Relaxed structures from a DFT study of N on Ge's site next to Si on Ge's site in Ge (Fd-3m)

They can include metastable forms and reference structures, such as a clean host or a free molecule. Learned potentials proposed many of the starting structures, and made any amorphous part.

A periodic cell (Ge214NSi, net moment 1 μB), relaxed in HSE06:
216
Lattice="-16.9712 0.0001 0 -0.0001 16.9732 0 0 0 -16.9735" pbc="T T T"
Ge -1.785 9.354 -16.386
Si -16.427 11.634 -16.43
Ge -16.267 0.69 -16.269
Ge -10.627 0.673 -16.271
Ge -4.936 0.692 -16.268
Ge -13.427 3.519 -16.261
Ge -7.749 3.549 -16.27
Ge -2.112 3.533 -16.264
Ge -10.594 6.358 -16.26
Ge -4.862 6.447 -16.277
Ge -7.767 9.196 -16.268
Ge -10.606 12.014 -16.264
Ge -4.928 12.03 -16.285
Ge -13.527 14.75 -16.28
Ge -7.77 14.844 -16.268
Ge -2.113 14.809 -16.281
Ge -16.235 6.337 -16.237
Ge -13.413 9.178 -16.228
Ge -0.686 13.259 -15.001
Ge -6.35 2.116 -14.856
Ge -0.701 2.111 -14.853
Ge -3.519 4.964 -14.86
Ge -6.339 7.788 -14.861
Ge -0.654 7.789 -14.853
Ge -14.883 10.6 -14.885
Ge -9.185 10.604 -14.851
Ge -3.414 10.635 -14.946
Ge -12.036 13.421 -14.858
Ge -6.349 13.429 -14.856
Ge -14.86 16.233 -14.862
Ge -3.517 16.24 -14.859
Ge -9.191 16.255 -14.855
Ge -12.017 2.101 -14.849
Ge -14.828 4.922 -14.831
Ge -9.176 4.944 -14.849
Ge -11.996 7.764 -14.83
Ge -2.107 6.382 -13.454
Ge -4.871 9.203 -13.51
Ge -13.457 12.007 -13.459
Ge -16.278 14.75 -13.529
Ge -13.441 0.682 -13.443
Ge -7.776 0.705 -13.444
Ge -2.116 0.691 -13.445
Ge -16.258 3.519 -13.429
Ge -10.599 3.526 -13.437
Ge -4.939 3.542 -13.448
Ge -13.422 6.352 -13.424
Ge -7.758 6.367 -13.441
Ge -16.226 9.178 -13.415
Ge -10.59 9.188 -13.427
Ge -7.767 12.019 -13.443
Ge -2.103 12.026 -13.435
Ge -10.615 14.842 -13.447
Ge -4.943 14.846 -13.439
Ge -6.317 10.605 -12.063
Ge -0.7 16.207 -12.074
Ge -14.847 2.101 -12.019
Ge -9.187 2.115 -12.022
Ge -3.525 2.121 -12.033
Ge -12.01 4.939 -12.012
Ge -6.352 4.948 -12.023
Ge -0.694 4.96 -12.033
Ge -14.828 7.764 -11.997
Ge -9.174 7.776 -12.017
Ge -3.52 7.786 -12.034
Ge -12.035 10.596 -12.036
Ge -0.695 10.596 -12.026
Ge -14.856 13.421 -12.037
Ge -9.195 13.428 -12.032
Ge -3.526 13.436 -12.024
Ge -12.021 16.254 -12.023
Ge -6.362 16.264 -12.03
Ge -16.269 0.673 -10.628
Ge -10.608 0.702 -10.609
Ge -4.948 0.712 -10.619
Ge -13.435 3.526 -10.601
Ge -7.774 3.536 -10.609
Ge -2.114 3.544 -10.62
Ge -16.257 6.358 -10.595
Ge -10.598 6.364 -10.6
Ge -4.94 6.373 -10.615
Ge -13.425 9.188 -10.592
Ge -7.75 9.198 -10.622
Ge -2.112 9.192 -10.606
Ge -16.262 12.014 -10.608
Ge -10.62 12.016 -10.622
Ge -4.94 12.019 -10.614
Ge -13.445 14.842 -10.616
Ge -7.783 14.85 -10.619
Ge -2.115 14.847 -10.611
Ge -12.02 2.115 -9.188
Ge -6.361 2.122 -9.195
Ge -0.7 2.126 -9.204
Ge -14.847 4.944 -9.177
Ge -9.187 4.948 -9.188
Ge -3.526 4.956 -9.196
Ge -12.015 7.776 -9.175
Ge -6.353 7.782 -9.191
Ge -0.702 7.778 -9.186
Ge -14.849 10.604 -9.187
Ge -9.202 10.603 -9.204
Ge -3.529 10.606 -9.193
Ge -12.03 13.428 -9.197
Ge -6.368 13.434 -9.207
Ge -0.704 13.431 -9.193
Ge -14.853 16.255 -9.192
Ge -9.194 16.262 -9.195
Ge -3.532 16.273 -9.205
Ge -13.442 0.705 -7.777
Ge -7.781 0.709 -7.782
Ge -2.122 0.718 -7.789
Ge -16.268 3.549 -7.75
Ge -10.608 3.536 -7.775
Ge -4.948 3.545 -7.784
Ge -13.439 6.367 -7.759
Ge -7.776 6.371 -7.778
Ge -2.116 6.369 -7.768
Ge -16.266 9.196 -7.768
Ge -10.62 9.198 -7.752
Ge -4.942 9.196 -7.772
Ge -13.441 12.019 -7.768
Ge -7.791 12.025 -7.792
Ge -2.119 12.022 -7.776
Ge -16.266 14.844 -7.772
Ge -10.617 14.85 -7.784
Ge -4.957 14.859 -7.797
Ge -14.854 2.116 -6.351
Ge -9.194 2.122 -6.362
Ge -3.532 2.134 -6.369
Ge -12.021 4.948 -6.353
Ge -6.362 4.956 -6.363
Ge -9.19 7.782 -6.354
Ge -3.526 7.783 -6.351
Ge -6.376 10.611 -6.377
Ge -0.709 10.61 -6.353
Ge -14.854 13.429 -6.35
Ge -9.206 13.434 -6.369
Ge -3.545 13.447 -6.382
Ge -12.028 16.264 -6.363
Ge -6.367 16.269 -6.368
Ge -0.71 16.275 -6.374
Ge -0.702 4.994 -6.314
Ge -14.858 7.788 -6.34
Ge -12.061 10.605 -6.318
Ge -4.956 0.723 -4.957
Ge -4.975 12.048 -4.975
Ge -7.796 14.859 -4.957
Ge -2.145 14.87 -4.971
Ge -16.266 0.693 -4.937
Ge -10.617 0.712 -4.949
Ge -13.446 3.542 -4.94
Ge -7.783 3.545 -4.949
Ge -2.115 3.539 -4.942
Ge -16.274 6.447 -4.863
Ge -10.613 6.373 -4.941
Ge -4.945 6.366 -4.946
Ge -13.508 9.203 -4.872
Ge -7.77 9.196 -4.942
Ge -2.129 9.213 -4.928
Ge -16.282 12.03 -4.928
Ge -10.613 12.019 -4.94
Ge -13.437 14.846 -4.944
Ge -3.559 10.642 -3.56
Ge -0.741 13.453 -3.552
Ge -12.031 2.121 -3.525
Ge -6.368 2.134 -3.532
Ge -0.704 2.118 -3.529
Ge -14.858 4.964 -3.519
Ge -9.194 4.957 -3.526
Ge -3.531 4.952 -3.532
Ge -12.032 7.786 -3.521
Ge -6.349 7.783 -3.526
Ge -9.191 10.606 -3.53
Ge -12.023 13.436 -3.527
Ge -6.381 13.447 -3.545
Ge -14.857 16.24 -3.518
Ge -9.204 16.273 -3.532
Ge -3.544 16.281 -3.545
Ge -0.724 7.9 -3.4
Ge -14.943 10.635 -3.415
Ge -13.443 0.691 -2.116
Ge -7.788 0.718 -2.122
Ge -2.118 0.7 -2.119
Ge -16.262 3.533 -2.112
Ge -10.618 3.545 -2.115
Ge -4.941 3.539 -2.116
Ge -13.452 6.383 -2.108
Ge -7.767 6.369 -2.117
Ge -2.114 6.362 -2.114
Ge -10.605 9.192 -2.112
Ge -4.927 9.213 -2.129
Ge -13.433 12.026 -2.104
Ge -7.775 12.022 -2.12
Ge -2.145 12.038 -2.146
Ge -16.278 14.809 -2.113
Ge -10.609 14.847 -2.116
Ge -4.97 14.87 -2.145
Ge -16.383 9.354 -1.785
Ge -14.85 2.111 -0.702
Ge -9.203 2.126 -0.701
Ge -3.528 2.118 -0.705
Ge -12.031 4.96 -0.694
Ge -6.313 4.994 -0.702
Ge -0.695 4.953 -0.695
Ge -14.851 7.789 -0.655
Ge -9.185 7.778 -0.702
Ge -3.399 7.9 -0.724
Ge -12.024 10.596 -0.696
Ge -6.352 10.61 -0.709
Ge -14.999 13.259 -0.687
Ge -9.192 13.431 -0.704
Ge -3.551 13.453 -0.742
Ge -12.072 16.207 -0.7
Ge -0.709 16.245 -0.709
Ge -6.373 16.275 -0.71
N -0.334 10.342 -0.334
